Relaxed surfaces of TiO (P-62m)

Miller indices refer to the conventional cell with roughly a = 5.0 Å, c = 2.9 Å. A slab's termination, or an adsorbate's site, needn't be the most stable one. Unless it was free, the lattice is the bulk crystal's, which may come from another functional.

A (10-11) slab (15 O and 15 Ti atoms), relaxed in r2SCAN:
30
Lattice="4.9782 0 0 2.4891 5.1778 0 0 0 26.1338" pbc="T T F"
O 4.052 3.106 7.459
Ti 4.925 4.705 7.977
O 1.951 1.563 8.271
Ti 4.996 1.692 8.338
Ti 2.472 3.524 8.658
O 4.013 0.216 9.229
O 3.994 4.583 9.759
Ti 2.487 1.188 10.27
O 1.965 3.185 10.678
Ti 4.985 3.178 10.689
Ti 7.463 5.17 11.072
O 3.995 1.762 11.621
O 1.506 0.998 12.125
Ti 2.489 2.774 12.667
Ti 4.977 4.764 13.067
O 6.937 4.764 13.067
Ti 4.978 1.577 13.467
O 3.995 3.353 14.009
O 1.506 2.589 14.513
Ti 2.485 4.358 15.062
Ti 2.496 1.173 15.445
O 4.454 1.166 15.456
Ti 4.976 3.163 15.864
O 3.994 4.946 16.375
O 6.502 4.135 16.905
Ti 4.961 0.827 17.476
Ti 2.507 2.659 17.796
O 4.44 2.788 17.863
Ti 4.925 4.824 18.157
O 1.563 1.245 18.675

A (11-20) slab (15 O and 15 Ti atoms), relaxed in r2SCAN with the first 11 atoms held:
30
Lattice="2.8676 0 0 0 8.6225 0 0 0 25.638" pbc="T T F"
Ti 1.434 1.437 10.821
Ti 0 4.311 10.821
Ti 1.434 7.185 10.821
O 0 1.7 12.328
O 0 6.922 12.328
O 0 4.311 12.784
Ti 0 0 13.31
Ti 1.434 2.874 13.31
Ti 1.434 5.748 13.31
O 0 2.611 14.817
O 0 6.011 14.817
O 0 1.682 7.469
O 0 6.941 7.469
O 0 4.311 7.816
Ti 0 0 8.327
Ti 1.434 2.837 8.288
Ti 1.434 5.785 8.288
O 0 2.616 9.858
O 0 6.006 9.858
O 0 0 10.294
O 0 0 15.258
Ti 1.434 1.431 15.784
Ti 1.434 7.191 15.784
Ti 0 4.311 15.859
O 0 1.651 17.293
O 0 6.972 17.293
Ti 1.434 2.893 18.126
Ti 1.434 5.73 18.126
Ti 0 0 18.325
O 0 4.311 18.327

A (11-22) slab (27 O and 27 Ti atoms), relaxed in r2SCAN with the first 24 atoms held:
54
Lattice="5.745 0 0 0 8.6225 0 0 0 26.1091" pbc="T T F"
O 0.125 2.611 11.077
O 0.125 6.011 11.077
O 5.475 0 11.305
Ti 2.147 2.874 11.567
Ti 5.02 4.311 11.567
Ti 2.147 5.748 11.567
O 3.713 1.7 12.32
O 3.713 6.922 12.32
O 3.318 4.311 12.547
Ti 2.863 0 12.81
Ti 5.735 1.437 12.81
Ti 5.735 7.185 12.81
O 1.556 2.611 13.562
O 1.556 6.011 13.562
O 1.162 0 13.79
Ti 3.578 2.874 14.052
Ti 0.706 4.311 14.052
Ti 3.578 5.748 14.052
O 5.145 1.7 14.804
O 5.145 6.922 14.804
O 4.75 4.311 15.032
Ti 4.294 0 15.294
Ti 1.421 1.437 15.294
Ti 1.421 7.185 15.294
O 1.005 1.644 7.466
O 1.005 6.979 7.466
Ti 0.163 0 7.927
Ti 2.829 1.397 7.941
Ti 2.829 7.225 7.941
O 4.416 2.605 8.556
O 4.416 6.017 8.556
O 4.155 0 8.849
Ti 0.659 2.838 9.048
Ti 0.659 5.785 9.048
Ti 3.615 4.311 9.085
O 2.292 1.695 9.865
O 2.292 6.928 9.865
O 1.89 4.311 10.044
Ti 4.317 1.453 10.322
Ti 4.317 7.17 10.322
Ti 1.453 0 10.358
O 2.959 2.634 16.037
O 2.959 5.988 16.037
O 2.604 0 16.223
Ti 2.038 4.311 16.471
Ti 5.07 2.85 16.567
Ti 5.07 5.772 16.567
O 0.841 1.662 17.306
O 0.841 6.96 17.306
O 0.381 4.311 17.374
Ti 5.639 0 17.725
Ti 2.863 1.328 17.72
Ti 2.863 7.294 17.72
O 3.934 0 18.652

A (11-21) slab (18 O and 18 Ti atoms), relaxed in r2SCAN with the first 12 atoms held:
36
Lattice="5.745 0 0 -0.7255 5.699 0 0 0 25.0385" pbc="T T F"
Ti 2.147 0.263 11.109
Ti -0.01 2.163 11.109
O 4.169 0.783 11.308
O 0.25 4.234 11.308
O 2.012 2.284 11.652
Ti 4.294 4.875 12.049
Ti 3.578 1.888 12.989
Ti 1.421 3.788 12.989
O 2.407 0.16 13.188
O -0.145 2.408 13.188
O 3.443 3.91 13.532
Ti 0.706 0.801 13.929
O 3.195 1.005 7.505
Ti 4.245 2.751 7.508
O 0.593 3.296 7.505
Ti 2.193 4.559 7.508
O 4.158 4.721 7.909
Ti 1.525 1.731 8.253
Ti 4.316 0.533 9.216
Ti -0.016 4.348 9.216
O 4.578 2.613 9.466
O 2.014 4.872 9.466
O 0.61 0.692 9.685
Ti 2.862 3.25 10.17
Ti 5.008 3.513 14.876
Ti 2.852 5.412 14.876
O 3.796 1.796 15.064
O 1.302 3.993 15.064
O 4.872 5.532 15.397
Ti 2.113 2.399 15.92
Ti 5.055 1.4 16.677
Ti 0.75 5.191 16.677
O 5.263 3.415 16.921
O 2.723 5.652 16.921
O 1.167 1.325 17.243
Ti 3.581 4.066 17.49
